Relaxed structures: R-3m Ba3Nb2O8(0001) on 4H SiC(10-10)

2 cells of Ba3Nb2O8(0001) on 2 of SiC(10-10), with [1-210] along [1-210]; the film is strained by +2.4% and −3.3% in the plane and +0.5% along its normal. The learned potential PET-MAD placed the film on the substrate, for up to three pairs of terminations. DFT then relaxed up to 6 Å on each side of the interface, with the rest of the substrate held and the rest of the film rigid, and the same atoms of each slab alone.

The interface (18 Ba, 56 C, 12 Nb, 48 O and 56 Si atoms), relaxed in r2SCAN+rVV10:
190
Lattice="6.1479 0 0 0 10.0628 0 0 0 53.76" pbc="T T F"
C 1.536 0.694 7.022
C 4.61 0.694 7.022
Si 1.536 2.399 7.084
Si 4.61 2.399 7.084
C 3.072 3.258 7.641
C 6.146 3.258 7.641
Si 3.072 9.985 7.631
Si 6.146 9.985 7.631
Si 3.072 5.066 7.937
Si 6.146 5.066 7.937
C 3.071 8.194 7.868
C 6.146 8.194 7.868
Si 1.535 7.62 8.603
Si 4.609 7.62 8.603
C 1.536 5.689 8.675
C 4.61 5.689 8.675
C 3.073 0.627 9.549
C 6.147 0.627 9.549
Si 0 2.467 9.584
Si 3.074 2.467 9.584
Si 1.536 0.002 10.42
Si 4.61 0.002 10.42
C 1.536 3.169 10.407
C 4.61 3.169 10.407
Si 1.537 5.047 10.48
Si 4.611 5.047 10.48
C 1.536 8.179 10.456
C 4.61 8.179 10.456
C 3.073 5.664 11.324
C 6.147 5.664 11.324
Si 0 7.579 11.318
Si 3.074 7.579 11.318
C 1.537 0.625 12.214
C 4.611 0.625 12.214
Si 1.537 2.516 12.214
Si 4.611 2.516 12.214
Si 0 0.001 13.101
Si 3.074 0.001 13.101
C 0 3.147 13.101
C 3.074 3.147 13.101
Si 0 5.033 13.101
Si 3.074 5.033 13.101
C 0 8.178 13.101
C 3.074 8.178 13.101
C 1.537 5.656 13.988
C 4.611 5.656 13.988
Si 1.537 7.548 13.988
Si 4.611 7.548 13.988
C 0 0.625 14.876
C 3.074 0.625 14.876
Si 0 2.516 14.876
Si 3.074 2.516 14.876
Si 1.537 0.001 15.763
Si 4.611 0.001 15.763
C 1.537 3.147 15.763
C 4.611 3.147 15.763
Si 1.537 5.033 15.763
Si 4.611 5.033 15.763
C 1.537 8.178 15.763
C 4.611 8.178 15.763
C 0 5.656 16.651
C 3.074 5.656 16.651
Si 0 7.548 16.651
Si 3.074 7.548 16.651
C 1.537 0.625 17.538
C 4.611 0.625 17.538
Si 1.537 2.516 17.538
Si 4.611 2.516 17.538
Si 0 0.001 18.425
Si 3.074 0.001 18.425
C 0 3.147 18.425
C 3.074 3.147 18.425
Si 0 5.033 18.425
Si 3.074 5.033 18.425
C 0 8.178 18.425
C 3.074 8.178 18.425
C 1.537 5.656 19.313
C 4.611 5.656 19.313
Si 1.537 7.548 19.313
Si 4.611 7.548 19.313
C 3.072 0.638 20.201
C 6.145 0.64 20.203
Si -0.001 2.553 20.218
Si 3.07 2.552 20.216
Si 1.532 -0.001 21.042
Si 4.612 10.061 21.043
C 1.534 3.149 21.096
C 4.609 3.149 21.084
Si 1.545 5.038 21.104
Si 4.604 5.037 21.099
C 1.536 8.188 21.118
C 4.614 8.188 21.118
C 3.078 5.646 21.99
C 6.145 5.651 21.958
Si 0.002 7.517 22.009
Si 3.075 7.494 21.983
C 1.535 0.666 22.869
C 4.607 0.667 22.877
Si 1.546 2.601 22.943
Si 4.593 2.605 22.919
Si 3.068 9.957 23.423
Si 0.001 10.057 23.591
C 6.136 3.142 23.722
C 3.075 3.144 23.764
Si 6.144 5.021 23.792
C 3.079 8.215 23.847
Si 3.079 5.01 23.888
C 0.006 8.255 23.879
C 1.523 5.708 24.559
C 4.63 5.711 24.594
Si 1.541 7.479 24.656
Si 4.621 7.491 24.669
O 1.614 7.988 26.318
O 4.56 8.08 26.305
Ba 3.473 1.941 26.355
Ba 0.087 5.492 26.954
O 0.086 0.691 27.546
Nb 3.1 7.678 27.497
O 1.696 3.297 27.609
O 3.198 5.939 27.827
O 4.944 3.385 27.851
Nb 0.269 2.336 28.287
O 3.007 8.479 29.139
O 3.404 1.288 29.387
O 0.19 6.27 29.439
Ba 3.186 4.103 29.685
Ba 0.212 9.262 29.735
O 0.512 2.187 30.108
Nb 3.256 0.929 31.17
Nb 0.178 5.948 31.239
O 4.774 0.048 31.852
O 1.728 0.055 31.855
O 3.255 2.625 31.875
O 1.7 5.079 31.852
O 4.803 5.086 31.855
O 0.181 7.656 31.875
Ba 0.179 2.585 32.556
Ba 3.253 7.616 32.556
Ba 3.253 4.289 33.968
Ba 0.179 9.321 33.968
O 1.731 1.788 34.666
O 4.774 1.794 34.667
O 0.179 4.247 34.651
O 1.7 6.826 34.667
O 4.805 6.819 34.666
O 3.253 9.279 34.651
Nb 3.254 0.936 35.295
Nb 0.18 5.968 35.295
O 3.249 4.329 36.539
O 0.175 9.36 36.539
Ba 0.179 2.598 36.837
Ba 3.253 7.629 36.837
O 3.253 0.876 37.136
O 0.179 5.907 37.136
Nb 3.252 4.26 38.38
Nb 0.178 9.291 38.38
O 0.181 0.948 39.028
O 1.728 3.409 39.007
O 4.774 3.402 39.004
O 3.255 5.979 39.028
O 1.7 8.433 39.004
O 4.803 8.441 39.007
Ba 3.253 0.908 39.708
Ba 0.179 5.939 39.708
Ba 0.179 2.612 41.12
Ba 3.253 7.644 41.12
O 1.7 0.117 41.819
O 4.805 0.111 41.818
O 3.253 2.57 41.803
O 1.731 5.142 41.818
O 4.774 5.148 41.819
O 0.179 7.602 41.803
Nb 3.252 4.284 42.437
Nb 0.177 9.315 42.437
O 6.142 2.827 43.664
O 3.068 7.858 43.664
Ba 3.371 0.87 44.05
Ba 0.297 5.902 44.05
O 3.089 4.219 44.279
O 0.015 9.25 44.279
Nb 0.201 2.597 45.49
Nb 3.275 7.629 45.49
O 1.5 1.361 45.95
O 4.574 6.392 45.95
O 4.72 2.064 46.181
O 0.664 4.214 46.222
O 1.646 7.096 46.181
O 3.738 9.245 46.222
Ba 3.26 4.214 46.713
Ba 0.186 9.245 46.713

The strained slab of R-3m Ba3Nb2O8(0001) alone (18 Ba, 12 Nb and 48 O atoms), relaxed in r2SCAN+rVV10:
78
Lattice="6.1479 0 0 0 10.0628 0 0 0 33.6" pbc="T T F"
Ba 3.231 1.086 6.938
Ba 0.158 6.118 6.938
O 5.818 1.104 7.388
O 1.749 3.254 7.412
O 2.744 6.135 7.388
O 4.823 8.285 7.412
O 4.982 3.951 7.693
O 1.908 8.982 7.693
Nb 0.139 2.712 8.136
Nb 3.213 7.743 8.136
O 3.413 1.109 9.366
O 0.339 6.141 9.366
Ba 3.1 4.436 9.597
Ba 0.026 9.468 9.597
O 0.388 2.478 9.955
O 3.462 7.509 9.955
Nb 3.232 1.03 11.204
Nb 0.158 6.061 11.204
O 1.706 0.171 11.818
O 4.751 0.164 11.816
O 3.233 2.741 11.839
O 1.677 5.195 11.816
O 4.78 5.202 11.818
O 0.159 7.772 11.839
Ba 0.157 2.701 12.52
Ba 3.231 7.732 12.52
Ba 3.231 4.405 13.931
Ba 0.157 9.437 13.931
O 1.708 1.904 14.63
O 4.752 1.91 14.631
O 0.157 4.364 14.614
O 1.678 6.942 14.631
O 4.782 6.935 14.63
O 3.231 9.395 14.614
Nb 3.232 1.052 15.259
Nb 0.158 6.084 15.259
O 3.226 4.445 16.503
O 0.152 9.476 16.503
Ba 0.157 2.714 16.801
Ba 3.231 7.745 16.801
O 3.23 0.992 17.1
O 0.156 6.024 17.1
Nb 3.23 4.376 18.343
Nb 0.156 9.408 18.343
O 0.159 1.064 18.991
O 1.706 3.525 18.97
O 4.751 3.518 18.968
O 3.233 6.095 18.991
O 1.677 8.55 18.968
O 4.78 8.557 18.97
Ba 3.231 1.024 19.672
Ba 0.157 6.055 19.672
Ba 0.157 2.728 21.084
Ba 3.231 7.76 21.084
O 1.678 0.233 21.783
O 4.782 0.227 21.782
O 3.231 2.687 21.767
O 1.708 5.258 21.782
O 4.752 5.264 21.783
O 0.157 7.718 21.767
Nb 3.229 4.4 22.401
Nb 0.155 9.431 22.401
O 6.119 2.943 23.628
O 3.045 7.974 23.628
Ba 3.349 0.986 24.013
Ba 0.275 6.018 24.013
O 3.066 4.335 24.242
O 6.14 9.366 24.242
Nb 0.178 2.713 25.454
Nb 3.252 7.745 25.454
O 1.478 1.477 25.913
O 4.552 6.508 25.913
O 4.697 2.18 26.145
O 1.623 7.212 26.145
O 0.642 4.33 26.186
O 3.716 9.361 26.186
Ba 3.238 4.33 26.677
Ba 0.164 9.361 26.677
